Relaxed structures from a DFT study of the aqueous equilibrium [Zn(H2O)6]²⁺ + C6H4NO2⁻ ⇌ [Zn(C6H4NO2)(H2O)4]⁺ + 2 H2O; ligand, in any protonation state: picolinate

They can include metastable forms and fragments. Learned potentials proposed many of the starting structures.

A dissolved species (6 C, 12 H, 1 N, 6 O and 1 Zn atoms, charge +1, singlet), relaxed in B3LYP-D4 in a continuum of water:
26
pbc="F F F"
Zn 0.436 0.766 0.884
N -0.322 -0.5 -0.608
C -1.291 -1.414 -0.49
C -1.706 -2.189 -1.575
C -1.087 -1.996 -2.811
C -0.075 -1.039 -2.925
C 0.283 -0.306 -1.795
C 1.377 0.756 -1.827
O 1.611 1.353 -0.723
O 1.966 0.976 -2.899
H -1.743 -1.526 0.497
H -2.499 -2.926 -1.444
H -1.387 -2.585 -3.68
H 0.433 -0.858 -3.871
O 1.412 2.204 2.113
O -1.077 2.284 0.477
O 1.862 -0.736 1.567
O -0.824 0.142 2.502
H 1.449 1.977 3.057
H 2.332 2.38 1.855
H -1.975 1.928 0.381
H -1.15 2.982 1.148
H 1.505 -1.64 1.557
H 2.196 -0.605 2.47
H -0.364 -0.278 3.246
H -1.362 0.85 2.893

A dissolved species (6 C, 10 H, 1 N, 5 O and 1 Zn atoms, charge +1, singlet), relaxed in B3LYP-D4 in a continuum of water:
23
pbc="F F F"
Zn -0.604 -0.859 0.897
N 0.218 0.353 -0.548
C 0.356 0.094 -1.855
C 0.948 1.01 -2.725
C 1.404 2.225 -2.212
C 1.256 2.487 -0.847
C 0.656 1.523 -0.041
C 0.452 1.725 1.456
O 0.837 2.782 1.978
O -0.115 0.76 2.074
H -0.016 -0.868 -2.21
H 1.044 0.767 -3.784
H 1.872 2.963 -2.867
H 1.599 3.423 -0.406
O -2.578 -0.809 1.503
O 0.593 -2.129 2.008
O -1.163 -2.446 -0.39
H -0.446 -2.826 -0.924
H -2.739 -0.435 2.385
H 0.771 -1.838 2.917
H -1.588 -3.201 0.049
H -3.071 -1.645 1.47
H 0.313 -3.057 2.073

A dissolved species (6 C, 10 H, 1 N, 5 O and 1 Zn atoms, charge +1, singlet), relaxed in B3LYP-D4 in a continuum of water:
23
pbc="F F F"
Zn 1.431 -0.221 0.11
N -0.614 0.159 -0.059
C -1.302 0.504 -1.153
C -2.68 0.72 -1.111
C -3.345 0.569 0.107
C -2.617 0.208 1.244
C -1.243 0.01 1.121
C -0.361 -0.385 2.296
O 0.887 -0.529 2.035
O -0.874 -0.542 3.413
H -0.733 0.608 -2.08
H -3.214 1 -2.02
H -4.423 0.73 0.173
H -3.099 0.08 2.213
O 1.476 -1.757 -1.284
O 2.036 1.582 -0.716
O 3.438 -0.576 0.642
H 0.86 -1.676 -2.031
H 2.341 -1.971 -1.672
H 1.484 1.931 -1.436
H 2.953 1.633 -1.033
H 4.043 -0.816 -0.079
H 3.555 -1.261 1.321

A dissolved species with 12 outer waters (6 C, 36 H, 1 N, 18 O and 1 Zn atoms, charge +1, singlet), relaxed in B3LYP-D4 in a continuum of water:
62
pbc="F F F"
Zn -0.173 0.055 -0.299
N -0.921 -1.104 -1.931
C -1.891 -2.023 -1.886
C -2.311 -2.711 -3.027
C -1.694 -2.428 -4.246
C -0.683 -1.464 -4.286
C -0.325 -0.82 -3.103
C 0.749 0.252 -3.064
O 0.955 0.796 -1.933
O 1.353 0.539 -4.117
H -2.345 -2.213 -0.913
H -3.106 -3.454 -2.95
H -1.996 -2.949 -5.157
H -0.178 -1.208 -5.217
O 0.726 1.569 0.984
O -1.781 1.47 -0.699
O 1.408 -1.348 0.093
O -1.258 -0.773 1.297
H 1.175 1.205 1.786
H 1.456 2.005 0.484
H -2.649 1.005 -0.612
H -1.805 2.155 0.002
H 1.237 -2.079 0.731
H 2.266 -0.94 0.356
H -0.68 -0.888 2.099
H -1.994 -0.188 1.608
O -2.058 -0.256 4.7
H -1.248 -0.682 4.339
H -2.554 -0.972 5.125
O -3.147 0.853 2.421
H -2.862 0.499 3.298
H -2.644 1.688 2.288
O 2.866 2.144 -0.646
H 3.306 2.881 -1.135
H 2.287 1.698 -1.31
O -1.522 2.971 1.642
H -1.449 3.92 1.822
H -0.603 2.628 1.539
O 0.262 -1.236 3.493
H 0.573 -2.095 3.134
H 1.029 -0.621 3.409
O 2.268 0.548 3.008
H 2.677 1.158 3.64
H 2.96 0.329 2.337
O -1.847 -3.499 1.331
H -1.799 -2.516 1.291
H -2.38 -3.693 2.116
O 0.829 -3.398 1.87
H 1.322 -4.232 1.888
H -0.114 -3.631 1.679
O 3.984 4.027 -2.293
H 3.588 4.908 -2.217
H 3.571 3.627 -3.101
O 2.886 2.771 -4.461
H 2.326 3.346 -5.005
H 2.328 1.973 -4.273
O -4.177 0.23 -0.117
H -3.983 0.333 0.839
H -4.119 -0.724 -0.28
O 3.712 0.02 0.783
H 3.582 0.832 0.225
H 4.616 -0.289 0.621
